Relaxed surfaces of Zr2B2N (R-3m)

Miller indices refer to the conventional cell with roughly a = 3.2 Å, c = 18.6 Å. A slab's termination, or an adsorbate's site, needn't be the most stable one. Unless it was free, the lattice is the bulk crystal's, which may come from another functional.

A (01-15) slab (12 B, 6 N and 12 Zr atoms), relaxed in r2SCAN:
30
Lattice="3.1803 0 0 1.5902 7.7926 0 0 0 26.8136" pbc="T T F"
B 3.181 2.661 7.634
N 3.181 6.22 7.782
Zr 1.591 4.624 7.854
Zr 3.181 0.076 8
B 1.591 2.032 8.086
B 1.591 0.982 9.739
Zr 3.18 2.89 10.048
N 1.591 4.565 10.027
Zr 3.181 6.24 10.154
B 3.181 0.364 10.417
B 1.591 7.127 11.961
Zr 1.59 1.248 12.236
N 3.18 2.928 12.287
Zr 1.59 4.601 12.362
B 3.18 6.526 12.655
B 3.18 5.495 14.159
N 1.591 1.301 14.526
Zr 1.59 7.42 14.452
Zr 3.18 2.98 14.578
B 1.59 4.893 14.852
B 1.59 3.864 16.396
Zr 3.18 5.781 16.66
Zr 1.59 1.338 16.766
N 1.589 7.455 16.787
B 3.18 3.246 17.075
B 3.18 2.196 18.728
Zr 1.59 4.152 18.814
N 3.18 5.801 19.032
Zr 1.589 7.396 18.959
B 1.589 1.568 19.18

A (01-18) slab (24 B, 12 N and 24 Zr atoms), relaxed in r2SCAN:
60
Lattice="6.3606 0 0 0 9.6745 0 0 0 25.7562" pbc="T T F"
N 0 0.45 7.624
Zr 1.536 1.734 8.033
Zr 4.824 1.734 8.033
B 1.587 4.226 8.324
B 4.773 4.226 8.324
B 0 3.518 8.672
B 3.18 3.52 8.683
Zr 0 6.044 8.961
Zr 3.18 6.049 8.956
N 1.597 7.573 9.259
N 4.764 7.573 9.259
Zr 0 9.154 9.575
Zr 3.18 9.144 9.755
B 3.18 2.088 9.921
B 0 2.123 9.993
B 1.581 1.325 10.434
B 4.78 1.325 10.434
Zr 1.599 3.879 10.713
Zr 4.761 3.879 10.713
N 0 5.518 11.064
N 3.18 5.511 11.059
Zr 1.589 7.108 11.565
Zr 4.771 7.108 11.565
B 1.584 9.648 11.682
B 4.777 9.648 11.682
B 0 8.907 12.214
B 3.18 8.911 12.235
Zr 3.18 1.757 12.427
Zr 0 1.766 12.465
N 1.589 3.402 12.878
N 4.771 3.402 12.878
Zr 0 5.037 13.291
Zr 3.18 5.046 13.33
B 0 7.571 13.542
B 3.18 7.567 13.521
B 1.584 6.83 14.074
B 4.777 6.83 14.074
Zr 1.589 9.37 14.191
Zr 4.771 9.37 14.191
N 0 1.286 14.692
N 3.18 1.292 14.697
Zr 1.599 2.924 15.043
Zr 4.761 2.924 15.043
B 1.581 5.479 15.322
B 4.78 5.479 15.322
B 0 4.681 15.764
B 3.18 4.715 15.835
Zr 3.18 7.334 16.002
Zr 0 7.324 16.181
N 1.597 8.905 16.497
N 4.764 8.905 16.497
Zr 0 0.759 16.795
Zr 3.18 0.754 16.801
B 0 3.285 17.084
B 3.18 3.283 17.073
B 1.587 2.578 17.432
B 4.773 2.578 17.432
Zr 1.536 5.07 17.723
Zr 4.824 5.07 17.723
N 0 6.353 18.133
